Relaxed point defects in Y3Ga5O12 (Ia-3d)

Each is one defect in a periodic cell, named by the atoms that it adds and removes. Nearby atoms may have rearranged, and its site needn't be the most stable one. Unless it was free, the lattice is the bulk crystal's, which may come from another functional.

One interstitial Ga atom (Ga21O48Y12, charge +2, atomic moments summing to 0.8 μB), loosely relaxed in r2SCAN:
81
Lattice="6.1412 6.1412 -6.1412 6.1412 6.1412 6.1412 6.1412 -6.1412 -6.1412" pbc="T T T"
O 11.953 0.696 -10.496
Ga 10.73 -0.205 -9.47
O 13.373 2.334 -8.78
O 9.739 1.196 -8.601
Ga 11.586 1.783 -8.128
Ga 12.895 4.1 -8.141
O 11.917 -0.32 -8.04
O 8.561 3.337 -7.39
O 7.986 -0.323 -6.854
O 6.824 -4.304 -6.528
O 13.026 4.351 -6.353
O 11.517 1.772 -6.333
Ga 9.246 4.581 -6.194
Ga 9.184 -1.553 -6.148
Y 15.37 4.582 -6.103
Ga 12.285 6.183 -6.08
Y 9.148 1.515 -6.029
O 6.818 1.848 -5.785
O 8.001 5.784 -5.503
O 10.41 -0.395 -5.404
O 14.141 6.516 -5.424
O 8.508 -2.769 -4.897
O 14.648 2.677 -4.91
O 9.854 3.427 -4.892
Y 6.125 -3.051 -4.743
Y 12.269 3.07 -4.65
Ga 6.128 3.065 -4.595
O 6.45 -0.643 -4.387
O 11.945 5.473 -4.274
O 12.618 0.643 -4.238
O 15.6 4.819 -3.809
O 9.528 7.354 -3.754
O 8.872 1.236 -3.744
O 4.894 2.378 -3.404
O 7.319 3.782 -3.367
O 13.513 8.508 -3.405
Y 10.75 -0.005 -3.05
Y 4.608 0.064 -3.109
Ga 7.625 0.075 -3.134
Ga 9.218 3.086 -3.059
Y 7.736 6.066 -3.126
Ga 10.748 6.142 -3.059
Y 13.796 6.125 -3.068
Ga 9.296 9.163 -3.115
O 11.03 2.361 -2.756
O 13.504 3.748 -2.75
O 4.934 -2.653 -2.697
O 8.764 -1.29 -2.386
O 2.731 1.205 -2.36
O 9.559 4.911 -2.381
O 11.941 6.86 -1.854
O 6.493 0.774 -1.826
Ga 12.263 3.058 -1.592
Y 6.14 3.008 -1.517
Y 12.291 9.211 -1.512
O 3.767 3.429 -1.253
O 9.856 8.872 -1.251
O 8.526 2.736 -1.247
O 4.341 -0.358 -0.721
O 10.435 0.309 -0.703
O 7.939 6.436 -0.677
O 11.59 4.301 -0.397
Ga 12.249 6.158 -0.055
Y 3.072 1.514 -0.025
Ga 9.217 1.534 -0.032
Y 9.217 4.608 -0.025
Ga 9.161 7.657 -0.031
Ga 6.139 6.091 0.126
O 6.792 4.276 0.311
O 5.423 1.835 0.368
O 11.584 10.458 0.38
O 10.423 6.486 0.648
O 9.898 2.744 1.198
Ga 6.139 3.059 1.543
O 8.917 4.911 2.398
O 4.925 3.751 2.748
Ga 9.154 3.076 3.015
Ga 7.691 6.107 3.099
Ga 9.158 9.145 3.072
O 6.491 5.404 4.307
Ga 6.169 6.135 6.09

O in place of one Y atom (Ga20O49Y11, charge +1, atomic moments summing to 1.7 μB), loosely relaxed in r2SCAN:
80
Lattice="6.1412 6.1412 -6.1412 6.1412 6.1412 6.1412 6.1412 -6.1412 -6.1412" pbc="T T T"
O 12.095 0.664 -10.157
Ga 10.565 -0.002 -9.231
O 13.543 2.602 -8.858
O 9.493 1.224 -8.504
Ga 12.256 3.099 -7.643
O 8.527 3.386 -7.39
O 7.955 -0.342 -6.844
O 11.616 1.828 -6.484
O 6.735 -4.305 -6.411
O 12.954 4.309 -6.44
Ga 9.219 -1.522 -6.185
Ga 9.216 4.596 -6.16
Y 9.183 1.533 -6.137
Y 15.336 4.592 -6.147
Ga 12.261 6.131 -6.127
O 6.813 1.828 -5.838
O 7.977 5.821 -5.666
O 10.487 -0.323 -5.558
O 14.107 6.471 -5.441
O 8.532 -2.694 -4.946
O 14.662 2.739 -4.898
O 9.886 3.397 -4.919
Y 6.188 -2.96 -4.602
Ga 6.146 3.048 -4.615
Y 12.258 3.097 -4.581
O 6.472 -0.687 -4.31
O 11.878 5.453 -4.278
O 12.595 0.732 -4.224
O 8.898 1.164 -3.795
O 15.636 4.9 -3.783
O 9.59 7.461 -3.827
O 4.891 2.369 -3.427
O 7.384 3.533 -3.378
O 13.491 8.538 -3.439
Y 4.599 0.006 -3.066
Ga 7.676 -0.019 -3.081
Y 10.734 -0.012 -3.074
Ga 9.166 3.016 -3.101
Y 13.707 6.134 -3.071
Ga 10.641 6.194 -3.097
Ga 9.234 9.216 -3.064
O 6.845 6.319 -3.003
O 4.904 -2.386 -2.728
O 11.006 2.4 -2.713
O 13.492 3.73 -2.709
O 8.884 -1.217 -2.359
O 2.719 1.224 -2.353
O 9.637 4.839 -2.311
O 5.981 5.596 -2.126
O 11.883 6.829 -1.864
O 6.49 0.667 -1.85
Y 6.197 2.956 -1.564
Y 12.27 9.192 -1.551
Ga 12.25 3.057 -1.515
O 3.822 3.476 -1.289
O 8.554 2.709 -1.187
O 9.91 8.876 -1.219
O 4.322 -0.353 -0.697
O 10.485 0.314 -0.597
O 7.986 6.451 -0.494
O 11.551 4.322 -0.365
Y 3.044 1.52 0.026
Ga 9.223 1.514 0.036
Y 9.162 4.604 0.041
Ga 12.251 6.157 -0.022
Ga 9.228 7.681 0.017
Ga 6.221 6.209 0.129
O 5.447 1.819 0.329
O 6.744 4.308 0.269
O 11.621 10.453 0.358
O 10.452 6.473 0.698
O 9.959 2.662 1.288
Ga 6.104 3.072 1.507
O 8.859 4.905 2.371
O 4.891 3.773 2.709
Ga 9.194 3.081 3.072
Ga 7.687 6.14 3.079
Ga 9.199 9.178 3.071
O 6.451 5.405 4.226
Ga 6.228 6.064 6.014

O in place of one Y atom (Ga20O49Y11, charge -1), loosely relaxed in r2SCAN:
80
Lattice="6.1412 6.1412 -6.1412 6.1412 6.1412 6.1412 6.1412 -6.1412 -6.1412" pbc="T T T"
O 12.059 0.613 -10.201
Ga 10.571 -0.004 -9.211
O 13.52 2.701 -8.894
O 9.478 1.235 -8.515
Ga 12.28 3.12 -7.662
O 8.514 3.395 -7.386
O 7.964 -0.332 -6.858
O 11.617 1.847 -6.5
O 6.744 -4.308 -6.4
O 12.954 4.316 -6.423
Ga 9.221 -1.517 -6.199
Ga 9.225 4.599 -6.165
Y 15.33 4.598 -6.15
Ga 6.222 6.077 -6.195
Y 9.188 1.543 -6.134
Ga 12.258 6.137 -6.114
O 6.812 1.824 -5.859
O 10.484 -0.314 -5.577
O 7.997 5.818 -5.644
O 14.104 6.474 -5.426
O 8.54 -2.673 -4.965
O 14.657 2.744 -4.898
O 9.905 3.397 -4.932
Y 6.202 -2.983 -4.564
Ga 6.14 3.021 -4.62
Y 12.253 3.086 -4.578
O 6.485 -0.656 -4.297
O 12.601 0.711 -4.26
O 11.867 5.462 -4.28
O 8.917 1.182 -3.8
O 15.619 4.904 -3.772
O 9.663 7.501 -3.848
O 4.871 2.359 -3.437
O 7.379 3.458 -3.392
O 13.478 8.549 -3.441
Y 4.6 0 -3.071
Ga 7.697 0 -3.071
Y 10.744 0.001 -3.072
Ga 9.208 3.087 -3.07
Ga 10.56 6.141 -3.071
Y 13.677 6.141 -3.071
Ga 9.21 9.197 -3.073
O 6.845 6.175 -3.037
O 4.869 -2.361 -2.705
O 11.038 2.333 -2.711
O 13.48 3.731 -2.7
O 2.712 1.229 -2.358
O 8.922 -1.178 -2.342
O 9.669 4.779 -2.292
O 5.911 5.525 -2.067
O 11.868 6.821 -1.863
O 6.486 0.656 -1.844
Y 6.205 2.983 -1.581
Y 12.253 9.195 -1.562
Ga 12.23 3.054 -1.502
O 3.819 3.473 -1.292
O 8.538 2.672 -1.18
O 9.904 8.884 -1.211
O 4.321 -0.346 -0.699
O 10.486 0.313 -0.554
O 7.995 6.463 -0.503
O 11.617 4.306 -0.3
Y 9.199 4.621 -0.083
Ga 12.258 6.145 -0.029
Ga 9.223 7.681 0.021
Y 3.057 1.52 0.082
Ga 9.22 1.517 0.056
Ga 6.219 6.202 0.052
O 5.473 1.835 0.299
O 6.746 4.305 0.26
O 11.618 10.434 0.357
O 10.462 6.486 0.697
O 9.954 2.676 1.287
Ga 6.089 3.085 1.501
O 8.853 4.914 2.36
O 4.897 3.805 2.71
Ga 9.186 3.096 3.063
Ga 7.677 6.142 3.071
Ga 9.188 9.186 3.077
O 6.458 5.43 4.258

O in place of one Y atom (Ga20O49Y11, charge -3), loosely relaxed in r2SCAN:
80
Lattice="6.1412 6.1412 -6.1412 6.1412 6.1412 6.1412 6.1412 -6.1412 -6.1412" pbc="T T T"
O 11.692 0.886 -10.788
O 12.453 0.218 -9.682
Ga 9.24 3.042 -9.222
Ga 10.809 -0.13 -8.971
O 13.532 2.674 -8.901
O 9.582 1.206 -8.534
Ga 12.287 3.068 -7.671
O 8.541 3.356 -7.385
O 8.018 -0.334 -6.842
O 6.875 -4.25 -6.567
O 11.585 1.838 -6.473
O 12.963 4.297 -6.442
Ga 9.288 -1.533 -6.174
Ga 9.216 4.595 -6.186
Y 9.215 1.518 -6.113
Y 15.387 4.61 -6.135
Ga 12.285 6.129 -6.125
O 6.824 1.851 -5.816
O 7.974 5.811 -5.721
O 14.154 6.459 -5.439
O 10.394 -0.316 -5.326
O 8.546 -2.683 -4.931
O 14.675 2.767 -4.908
O 9.891 3.42 -4.924
Y 6.222 -3.037 -4.606
Ga 6.147 3.097 -4.595
Y 12.264 3.089 -4.603
O 6.497 -0.636 -4.297
O 12.604 0.715 -4.274
O 11.919 5.481 -4.285
O 9.707 7.484 -3.853
O 8.882 1.248 -3.747
O 15.722 4.906 -3.708
O 4.9 2.385 -3.414
O 7.361 3.562 -3.351
O 13.52 8.484 -3.388
Y 4.614 0.001 -3.069
Ga 7.704 0.005 -3.055
Y 10.734 0.018 -3.07
Ga 3.067 3.057 -3.064
Ga 9.191 3.126 -3.057
Ga 10.628 6.144 -3.063
Y 13.817 6.136 -3.069
Ga 9.219 9.178 -3.077
O 13.495 3.782 -2.77
O 4.904 -2.384 -2.725
O 11.057 2.384 -2.743
O 8.92 -1.197 -2.353
O 2.737 1.203 -2.446
O 9.72 4.796 -2.27
O 6.488 0.643 -1.83
O 11.928 6.813 -1.849
Ga 12.267 3.12 -1.554
Y 6.176 3.076 -1.516
Y 12.275 9.183 -1.542
O 5.414 5.18 -1.405
O 8.524 2.697 -1.197
O 3.649 3.291 -1.218
O 9.903 8.866 -1.213
O 4.331 -0.353 -0.697
O 10.439 0.348 -0.737
O 7.96 6.459 -0.489
O 11.658 4.32 -0.298
Ga 9.245 1.534 0.028
Y 9.193 4.628 -0.05
Ga 12.29 6.156 -0.011
Ga 9.196 7.676 0.017
Y 3.047 1.511 0.069
Ga 6.162 6.116 0.057
O 5.51 1.829 0.31
O 11.602 10.44 0.312
O 6.901 4.255 0.445
O 10.462 6.497 0.691
O 9.877 2.786 1.215
Ga 6.135 3.024 1.56
O 8.896 4.898 2.418
O 4.927 3.753 2.749
Ga 7.679 6.121 3.044
O 6.458 5.419 4.239
Ga 6.186 6.143 6.042

O in place of one Y atom (Ga20O49Y11, charge -5), loosely relaxed in r2SCAN:
80
Lattice="6.1412 6.1412 -6.1412 6.1412 6.1412 6.1412 6.1412 -6.1412 -6.1412" pbc="T T T"
Ga 12.29 0.015 -12.188
O 11.725 0.91 -10.586
Ga 11.021 -0.183 -9.268
O 13.52 2.633 -8.887
O 9.593 1.257 -8.659
Ga 12.303 3.152 -7.663
O 11.146 -0.614 -7.468
O 8.58 3.383 -7.389
O 8.089 -0.292 -6.845
O 6.858 -4.25 -6.492
O 11.604 1.936 -6.437
O 12.958 4.348 -6.416
Ga 9.453 -1.474 -6.278
Y 9.325 1.514 -6.203
Ga 9.194 4.621 -6.167
Y 15.341 4.643 -6.165
Ga 12.254 0.015 -6.063
Ga 6.176 0.078 -6.139
O 6.822 1.915 -5.866
O 7.962 5.81 -5.611
O 14.144 6.528 -5.43
O 10.51 -0.431 -5.188
O 8.583 -2.633 -4.987
O 14.607 2.763 -4.94
O 9.882 3.459 -4.913
Y 6.196 -3.061 -4.583
Y 12.262 3.123 -4.57
Ga 6.131 3.201 -4.523
O 6.518 -0.483 -4.295
O 11.92 5.513 -4.284
O 12.628 0.748 -4.246
O 9.224 1.177 -3.89
O 15.671 4.914 -3.794
O 9.674 7.518 -3.83
O 4.791 2.291 -3.527
O 13.5 8.556 -3.419
O 7.408 2.518 -3.324
O 6.219 4.631 -3.311
Ga 3.108 -3.075 -3.093
Ga 9.181 -3.006 -3.113
Y 4.61 0.041 -3.076
Ga 7.71 0.385 -3.128
Ga 9.251 3.031 -3.056
Ga 10.613 6.166 -3.072
Y 13.891 6.189 -3.07
Y 10.782 -0.049 -2.997
O 4.922 -2.325 -2.724
O 11.115 2.429 -2.681
O 13.524 3.81 -2.741
O 8.833 -1.083 -2.377
O 2.702 1.226 -2.4
O 9.619 4.808 -2.354
O 11.932 6.808 -1.86
O 6.432 0.648 -1.782
Y 6.119 3.173 -1.628
Ga 12.328 3.147 -1.506
Y 12.291 9.207 -1.518
O 3.701 3.269 -1.274
O 8.597 2.722 -1.168
O 9.84 8.9 -1.238
O 4.298 -0.326 -0.674
O 10.452 0.366 -0.677
O 7.896 6.485 -0.534
O 11.688 4.364 -0.292
Y 9.173 4.66 -0.087
Ga 6.129 0.051 0.024
Ga 9.151 7.694 -0.019
Y 3.034 1.54 0.079
Ga 9.284 1.568 0.084
O 11.543 10.439 0.243
O 5.458 1.881 0.321
O 6.844 4.292 0.341
O 10.418 6.498 0.611
O 9.889 2.877 1.211
Ga 6.114 3.08 1.53
O 8.874 4.93 2.402
O 4.932 3.761 2.786
Ga 9.212 9.208 3.025
Ga 7.675 6.139 3.087
O 6.513 5.434 4.32

O in place of one Y atom (Ga20O49Y11, charge +2, atomic moments summing to 2.6 μB), loosely relaxed in r2SCAN:
80
Lattice="6.1412 6.1412 -6.1412 6.1412 6.1412 6.1412 6.1412 -6.1412 -6.1412" pbc="T T T"
O 12.055 0.673 -10.219
Ga 10.553 0.013 -9.229
O 13.541 2.546 -8.875
O 9.489 1.235 -8.492
Ga 12.258 3.086 -7.651
O 8.531 3.408 -7.372
O 7.95 -0.345 -6.836
O 11.616 1.816 -6.492
O 6.744 -4.307 -6.421
O 12.95 4.298 -6.45
Ga 9.222 -1.518 -6.176
Y 9.183 1.54 -6.128
Ga 9.234 4.597 -6.138
Y 15.325 4.589 -6.148
Ga 12.255 6.115 -6.123
O 6.811 1.835 -5.836
O 7.984 5.836 -5.602
O 10.484 -0.321 -5.54
O 14.095 6.471 -5.438
O 8.543 -2.71 -4.939
O 14.671 2.736 -4.902
O 9.892 3.398 -4.899
Y 6.178 -2.953 -4.607
Ga 6.143 3.055 -4.615
Y 12.273 3.081 -4.59
O 6.475 -0.685 -4.309
O 11.882 5.435 -4.279
O 12.599 0.72 -4.224
O 9.636 7.443 -3.87
O 8.89 1.167 -3.782
O 15.641 4.906 -3.785
O 4.903 2.37 -3.421
O 7.39 3.548 -3.373
O 13.497 8.552 -3.432
Ga 9.218 -3.027 -3.06
Y 4.601 0 -3.074
Ga 7.667 -0.011 -3.072
Y 10.73 -0.006 -3.066
Ga 9.18 2.997 -3.08
Ga 10.664 6.13 -3.078
Y 13.716 6.138 -3.069
O 6.845 6.316 -3.091
O 4.912 -2.381 -2.728
O 11.017 2.382 -2.717
O 13.5 3.732 -2.711
O 8.87 -1.213 -2.356
O 2.722 1.235 -2.365
O 9.62 4.821 -2.298
O 6.012 5.633 -2.168
O 11.876 6.83 -1.868
O 6.478 0.669 -1.833
Y 6.204 2.945 -1.558
Ga 12.254 3.054 -1.526
Y 12.277 9.197 -1.543
O 3.83 3.485 -1.288
O 8.546 2.7 -1.184
O 9.9 8.869 -1.239
O 4.307 -0.338 -0.692
O 10.477 0.316 -0.601
O 7.986 6.45 -0.504
O 11.547 4.321 -0.378
Y 3.031 1.546 -0.052
Ga 9.216 1.514 0.045
Y 9.155 4.6 0.042
Ga 12.252 6.161 -0.017
Ga 9.234 7.68 0.012
Ga 6.217 6.208 0.129
O 6.728 4.309 0.254
O 5.411 1.81 0.379
O 11.618 10.46 0.362
O 10.453 6.471 0.696
O 9.963 2.66 1.292
Ga 6.119 3.088 1.514
O 8.857 4.904 2.371
O 4.89 3.761 2.717
Ga 9.199 3.086 3.081
Ga 7.688 6.139 3.082
Ga 9.208 9.194 3.062
O 6.47 5.415 4.256
Ga 6.2 6.08 6.038

O in place of one Y atom (Ga20O49Y11, charge -2, atomic moments summing to 0.9 μB), loosely relaxed in r2SCAN:
80
Lattice="6.1412 6.1412 -6.1412 6.1412 6.1412 6.1412 6.1412 -6.1412 -6.1412" pbc="T T T"
O 11.806 0.824 -10.602
Ga 10.762 0.102 -9.365
Ga 9.217 -3.046 -9.195
O 13.508 2.586 -8.89
O 9.554 1.241 -8.551
Ga 12.281 3.091 -7.675
O 8.517 3.386 -7.388
O 7.987 -0.323 -6.851
O 6.844 -4.267 -6.525
O 11.6 1.85 -6.475
O 12.958 4.315 -6.456
Ga 9.218 -1.527 -6.179
Y 9.21 1.543 -6.153
Ga 9.207 4.61 -6.174
Y 15.345 4.622 -6.159
Ga 12.274 6.142 -6.135
Ga 6.173 6.154 -6.121
Ga 12.318 0.052 -6.003
O 6.801 1.824 -5.87
O 7.982 5.818 -5.651
O 10.461 -0.326 -5.512
O 14.135 6.481 -5.441
O 8.515 -2.681 -4.944
O 14.672 2.791 -4.889
O 9.909 3.416 -4.943
Ga 6.087 3.021 -4.662
Y 6.169 -3.093 -4.596
Y 12.266 3.113 -4.598
O 6.472 -0.648 -4.312
O 11.908 5.477 -4.298
O 12.587 0.735 -4.21
O 9.705 7.511 -3.867
O 8.916 1.197 -3.797
O 15.705 4.937 -3.741
O 7.387 3.422 -3.479
O 4.884 2.379 -3.421
O 13.477 8.531 -3.414
Y 4.598 -0.008 -3.082
Ga 7.689 -0.001 -3.098
Ga 9.23 3.102 -3.081
Ga 10.604 6.152 -3.087
Y 13.778 6.152 -3.074
Ga 9.181 9.18 -3.079
Y 10.731 0.006 -3.036
O 4.879 -2.378 -2.723
O 11.051 2.389 -2.732
O 13.502 3.79 -2.736
O 8.884 -1.208 -2.371
O 2.736 1.249 -2.392
O 9.663 4.812 -2.321
O 7.056 5.269 -2.325
O 6.493 0.664 -1.855
O 5.713 5.461 -1.856
O 11.901 6.806 -1.868
Y 6.21 3.017 -1.566
Y 12.253 9.213 -1.557
Ga 12.267 3.105 -1.537
O 8.516 2.695 -1.23
O 3.778 3.419 -1.244
O 9.894 8.878 -1.219
O 4.322 -0.343 -0.704
O 10.43 0.347 -0.707
O 7.943 6.521 -0.419
O 11.613 4.307 -0.313
Y 9.154 4.644 -0.101
Ga 9.227 1.547 0.019
Ga 12.259 6.134 -0.034
Ga 9.213 7.713 0.041
Y 3.044 1.526 0.058
O 5.509 1.842 0.29
O 6.77 4.31 0.33
O 11.57 10.441 0.338
O 10.447 6.495 0.68
O 9.83 2.801 1.217
Ga 6.096 3.07 1.526
O 8.843 4.938 2.411
O 4.9 3.804 2.724
Ga 9.19 3.096 3.05
Ga 7.667 6.159 3.124
O 6.447 5.439 4.301

O in place of one Y atom (Ga20O49Y11, charge -4, atomic moments summing to 0.9 μB), loosely relaxed in r2SCAN:
80
Lattice="6.1412 6.1412 -6.1412 6.1412 6.1412 6.1412 6.1412 -6.1412 -6.1412" pbc="T T T"
Ga 12.289 0.026 -12.21
O 11.705 0.88 -10.585
Ga 10.941 -0.1 -9.23
O 13.529 2.619 -8.904
O 9.594 1.246 -8.624
Ga 12.3 3.12 -7.679
O 11.179 -0.667 -7.471
O 8.564 3.379 -7.372
O 8.063 -0.296 -6.841
O 6.856 -4.261 -6.496
O 12.97 4.347 -6.455
O 11.6 1.924 -6.448
Ga 9.441 -1.46 -6.262
Ga 6.165 0.044 -6.151
Ga 9.214 4.614 -6.151
Y 15.356 4.634 -6.158
Ga 12.246 0.043 -6.064
Y 9.255 1.527 -6.128
O 6.782 1.891 -5.838
O 7.969 5.803 -5.621
O 14.148 6.511 -5.446
O 10.417 -0.289 -5.195
O 8.604 -2.626 -4.984
O 14.641 2.766 -4.938
O 9.931 3.441 -4.906
Y 6.188 -3.079 -4.591
Y 12.284 3.128 -4.594
Ga 6.05 3.194 -4.587
O 6.493 -0.598 -4.298
O 11.94 5.504 -4.297
O 12.622 0.743 -4.25
O 9.719 7.511 -3.857
O 15.682 4.912 -3.781
O 8.991 1.208 -3.734
O 4.829 2.286 -3.502
O 7.502 3.002 -3.449
O 13.513 8.544 -3.419
O 6.177 4.638 -3.279
Ga 3.108 -3.077 -3.082
Ga 9.214 -3.058 -3.118
Y 4.605 0.03 -3.078
Ga 7.71 0.065 -3.075
Ga 10.651 6.173 -3.077
Y 13.872 6.175 -3.07
Y 10.769 0 -3.006
Ga 9.323 3.107 -3.013
O 4.913 -2.339 -2.722
O 11.117 2.403 -2.703
O 13.525 3.797 -2.749
O 8.889 -1.191 -2.36
O 2.71 1.223 -2.406
O 9.681 4.843 -2.308
O 11.952 6.818 -1.863
O 6.487 0.684 -1.838
Y 6.143 3.181 -1.613
Ga 12.33 3.134 -1.516
Y 12.285 9.202 -1.541
O 3.697 3.277 -1.263
O 8.567 2.741 -1.179
O 9.875 8.868 -1.243
O 4.321 -0.333 -0.686
O 10.438 0.374 -0.701
O 7.898 6.49 -0.525
O 11.678 4.339 -0.302
Y 9.166 4.662 -0.064
Ga 6.144 0.05 0.007
Ga 9.169 7.683 -0.02
Y 3.042 1.537 0.07
Ga 9.268 1.572 0.061
O 11.533 10.455 0.225
O 5.493 1.875 0.292
O 6.821 4.313 0.356
O 10.43 6.486 0.635
O 9.875 2.861 1.214
Ga 6.124 3.069 1.527
O 8.871 4.925 2.41
O 4.945 3.787 2.758
Ga 9.219 9.207 3.041
Ga 7.67 6.138 3.088
O 6.485 5.452 4.31

O in place of one Ga atom (Ga19O49Y12, charge +1), loosely relaxed in r2SCAN:
80
Lattice="6.1412 6.1412 -6.1412 6.1412 6.1412 6.1412 6.1412 -6.1412 -6.1412" pbc="T T T"
Ga 12.301 0.029 -12.251
O 11.963 0.698 -10.415
Ga 10.747 0.006 -9.203
Ga 9.206 3.05 -9.201
O 13.612 2.359 -8.887
O 9.516 1.21 -8.521
Ga 12.328 3.032 -7.696
O 8.515 3.433 -7.353
O 7.898 -0.363 -6.832
O 6.838 -4.278 -6.493
O 11.603 1.827 -6.503
O 13.007 4.291 -6.536
Y 9.207 1.535 -6.174
Ga 9.187 -1.549 -6.138
Ga 9.224 4.619 -6.106
Y 15.359 4.631 -6.11
Ga 6.16 -0.075 -5.987
O 6.721 1.792 -5.926
O 10.409 -0.333 -5.487
O 14.134 6.5 -5.478
O 8.038 5.869 -5.404
O 8.631 -2.829 -4.878
O 14.678 2.734 -4.916
O 9.897 3.387 -4.92
Y 6.149 -3.123 -4.597
Ga 6.115 3.026 -4.643
Y 12.269 3.084 -4.627
O 12.071 5.388 -4.434
O 12.608 0.675 -4.305
O 6.516 -0.733 -4.232
O 8.852 1.239 -3.791
O 15.678 4.933 -3.764
O 7.352 3.707 -3.46
O 9.841 7.263 -3.53
O 4.898 2.367 -3.428
O 13.475 8.506 -3.383
Y 4.601 -0.038 -3.055
Y 10.753 0.057 -3.067
Ga 9.209 3.056 -3.087
Ga 15.346 3.08 -3.1
Y 13.767 6.099 -3.136
Ga 9.225 -2.925 -2.998
Ga 7.681 0.047 -3.026
Y 7.726 6.079 -3.022
O 10.743 6.329 -2.996
O 4.934 -2.442 -2.737
O 11.048 2.381 -2.732
O 13.506 3.751 -2.746
O 2.733 1.23 -2.408
O 8.888 -1.158 -2.348
O 9.39 4.788 -2.254
O 11.637 6.892 -2.099
O 5.827 5.451 -1.855
O 6.455 0.708 -1.836
Y 6.141 3.078 -1.551
Y 12.294 9.357 -1.552
Ga 12.271 3.095 -1.547
O 3.73 3.437 -1.265
O 8.492 2.682 -1.235
O 9.913 8.923 -1.212
O 4.294 -0.35 -0.726
O 10.474 0.352 -0.669
O 7.985 6.5 -0.658
O 11.612 4.31 -0.317
Y 3.079 1.531 -0.137
Ga 6.14 0.008 -0.03
Ga 9.236 1.539 0.001
Y 9.192 4.596 0.005
Ga 6.14 6.136 0
Ga 9.236 7.686 -0.004
O 5.407 1.843 0.335
O 6.812 4.289 0.343
O 11.631 10.471 0.354
O 10.461 6.464 0.678
O 9.9 2.729 1.239
Ga 6.116 3.055 1.534
O 8.872 4.894 2.408
O 4.913 3.806 2.739
Ga 7.677 6.141 3.049
O 6.499 5.494 4.319

O in place of one Ga atom (Ga19O49Y12, charge -1), loosely relaxed in r2SCAN:
80
Lattice="6.1412 6.1412 -6.1412 6.1412 6.1412 6.1412 6.1412 -6.1412 -6.1412" pbc="T T T"
O 11.952 0.693 -10.436
Ga 10.74 0.003 -9.214
O 13.586 2.361 -8.911
O 9.526 1.223 -8.538
Ga 12.323 3.017 -7.716
O 8.531 3.437 -7.371
O 7.925 -0.365 -6.841
O 13.04 4.265 -6.59
O 6.837 -4.281 -6.497
O 11.588 1.84 -6.5
Y 9.199 1.533 -6.182
Ga 6.162 -6.115 -6.116
Ga 9.185 -1.552 -6.149
Ga 6.125 -0.014 -6.123
Ga 12.275 0.004 -6.147
Ga 9.225 4.612 -6.105
Y 15.353 4.622 -6.113
Ga 12.286 6.097 -6.133
O 6.802 1.823 -5.858
O 10.411 -0.338 -5.491
O 14.145 6.48 -5.471
O 8.048 5.875 -5.412
O 8.638 -2.833 -4.898
O 14.671 2.731 -4.915
O 9.859 3.366 -4.922
Y 6.159 -3.102 -4.623
Ga 6.094 3.029 -4.642
Y 12.245 3.157 -4.627
O 12.079 5.336 -4.416
O 6.504 -0.717 -4.3
O 12.605 0.657 -4.305
O 8.855 1.217 -3.781
O 15.682 4.916 -3.764
O 7.309 3.692 -3.466
O 9.877 7.394 -3.475
O 4.882 2.349 -3.431
O 13.515 8.548 -3.431
Y 13.669 6.101 -3.165
Y 4.605 -0.042 -3.087
Ga 7.674 0.004 -3.055
Y 10.754 0.048 -3.07
Ga 9.166 3.05 -3.068
Ga 15.34 3.079 -3.096
Y 7.779 6.083 -3.024
Ga 9.267 9.265 -3.011
O 4.937 -2.433 -2.762
O 11.027 2.374 -2.737
O 13.509 3.721 -2.732
O 8.903 -1.199 -2.395
O 2.742 1.224 -2.399
O 10.516 6.566 -2.428
O 9.263 4.74 -2.259
O 6.446 0.652 -1.851
O 5.824 5.463 -1.859
O 11.886 7.011 -1.897
Y 6.157 3.065 -1.564
Ga 12.253 3.076 -1.558
Y 12.322 9.319 -1.55
O 3.745 3.425 -1.261
O 8.441 2.601 -1.222
O 9.933 8.952 -1.177
O 4.301 -0.369 -0.726
O 10.47 0.337 -0.681
O 7.966 6.523 -0.651
O 11.603 4.31 -0.351
Y 3.117 1.518 -0.115
Y 9.189 4.586 -0.084
Ga 9.232 1.521 0.009
Ga 9.236 7.689 -0.017
O 5.438 1.838 0.305
O 6.809 4.294 0.315
O 11.633 10.469 0.34
O 10.449 6.47 0.672
O 9.918 2.741 1.206
Ga 6.124 3.056 1.514
O 8.881 4.9 2.391
O 4.953 3.82 2.732
Ga 7.684 6.139 3.043
Ga 9.218 3.052 3.052
O 6.509 5.504 4.32
